Relaxed surfaces of TiNiPb (F-43m)

Miller indices refer to the conventional cell with roughly a = 6.0 Å. A slab's termination, or an adsorbate's site, needn't be the most stable one. Unless it was free, the lattice is the bulk crystal's, which may come from another functional.

A (100) slab (10 Ni, 10 Pb and 10 Ti atoms), relaxed in r2SCAN:
30
Lattice="6.0016 0 0 0 6.0016 0 0 0 29.7039" pbc="T T F"
Ni 1.5 4.501 7.627
Pb 3.187 0.186 8.651
Pb 5.815 2.814 8.651
Ti 2.852 3.15 9.009
Ti 0.149 5.852 9.009
Ni 1.5 1.5 10.351
Ni 4.501 4.501 10.351
Ti 0.017 3.017 11.802
Ti 2.984 5.985 11.802
Pb 5.99 0.011 11.887
Pb 3.012 2.99 11.887
Ni 1.5 4.501 13.344
Ni 4.501 1.5 13.354
Ti 0 0 14.852
Pb 3 0 14.852
Pb 0.001 3.001 14.852
Ti 3 3.001 14.852
Ni 1.5 1.5 16.36
Ni 4.501 4.501 16.35
Pb 3.012 3.011 17.817
Pb 5.99 5.991 17.817
Ti 2.984 0.017 17.902
Ti 0.017 2.984 17.902
Ni 4.501 1.5 19.353
Ni 1.5 4.501 19.352
Ti 0.149 0.149 20.694
Ti 2.852 2.852 20.694
Pb 5.815 3.187 21.053
Pb 3.187 5.815 21.053
Ni 1.5 1.5 22.077

A (100) slab (5 Ni, 5 Pb and 5 Ti atoms), relaxed in r2SCAN with the first 6 atoms held:
15
Lattice="4.2437 0 0 0 4.2437 0 0 0 28.2035" pbc="T T F"
Ti 0 0 11.851
Pb 2.122 2.122 11.851
Ni 0 2.122 13.352
Pb 0 0 14.852
Ti 2.122 2.122 14.852
Ni 2.122 0 16.352
Ni 0 2.122 7.49
Pb 0 0 8.788
Ti 2.122 2.122 8.901
Ni 2.122 0 10.358
Pb 2.122 2.122 17.822
Ti 0 0 17.875
Ni 0 2.122 19.345
Ti 2.122 2.122 20.713
Pb 0 0 21.024

A (110) slab (7 Ni, 7 Pb and 7 Ti atoms), relaxed in r2SCAN:
21
Lattice="4.2437 0 0 0 6.0016 0 0 0 27.4312" pbc="T T F"
Pb 0 3.2 7.028
Ni 2.122 1.542 7.52
Ti 0 0.144 7.563
Ti 2.122 2.919 9.4
Ni 0 4.476 9.429
Pb 2.122 5.913 9.543
Ni 2.122 1.453 11.617
Pb 0 2.972 11.565
Ti 0 5.976 11.617
Ti 2.122 2.939 13.716
Ni 0 4.45 13.716
Pb 2.122 5.937 13.716
Ni 2.122 1.453 15.814
Ti 0 5.976 15.815
Pb 0 2.972 15.867
Pb 2.122 5.913 17.889
Ti 2.122 2.919 18.031
Ni 0 4.476 18.002
Ti 0 0.144 19.869
Ni 2.122 1.542 19.912
Pb 0 3.2 20.403

A (111) slab (5 Ni, 5 Pb and 5 Ti atoms), relaxed in r2SCAN with the first 7 atoms held:
15
Lattice="4.2437 0 0 -2.1219 3.6752 0 0 0 30.2925" pbc="T T F"
Ni 0 0 11.681
Ti 0 2.45 12.547
Pb 0 0 14.28
Ni 0 2.45 15.146
Ti 2.122 1.225 16.013
Pb 0 2.45 17.745
Ni 2.122 1.225 18.611
Pb 0 2.45 7.498
Ni 2.122 1.225 8.244
Ti 0 0 9.043
Pb 2.122 1.225 10.83
Ti 0 0 19.483
Pb 2.122 1.225 21.215
Ni 0 0 22.18
Ti 0 2.45 22.786

A (331) slab (10 Ni, 10 Pb and 10 Ti atoms), relaxed in r2SCAN with the first 12 atoms held:
30
Lattice="4.2437 0 0 2.1219 9.249 0 0 0 27.7801" pbc="T T F"
Pb 4.244 3.894 11.481
Ni 2.122 2.434 11.825
Ti 4.244 0.974 12.169
Pb 2.122 7.302 12.857
Ni 4.244 5.841 13.202
Ti 2.122 4.381 13.546
Pb 2.122 1.46 14.234
Ni 0 0 14.578
Ti 4.244 7.789 14.923
Pb 4.244 4.868 15.611
Ni 2.122 3.408 15.955
Ti 4.244 1.947 16.3
Pb 4.244 2.787 7.432
Ni 2.122 1.404 7.815
Ti 2.122 9.193 8.214
Pb 2.122 6.359 8.427
Ni 4.244 4.846 9.065
Ti 2.122 3.485 9.346
Pb 2.122 0.466 10.178
Ni 2.122 8.237 10.421
Ti 4.244 6.767 10.721
Pb 2.122 8.267 17.003
Ni 4.244 6.812 17.375
Ti 2.122 5.341 17.7
Pb 2.122 2.354 18.315
Ni 4.244 0.954 18.763
Ti 4.244 8.772 19.001
Ni 2.122 4.439 19.882
Ti 4.244 3.206 20.014
Pb 4.244 6.117 20.035
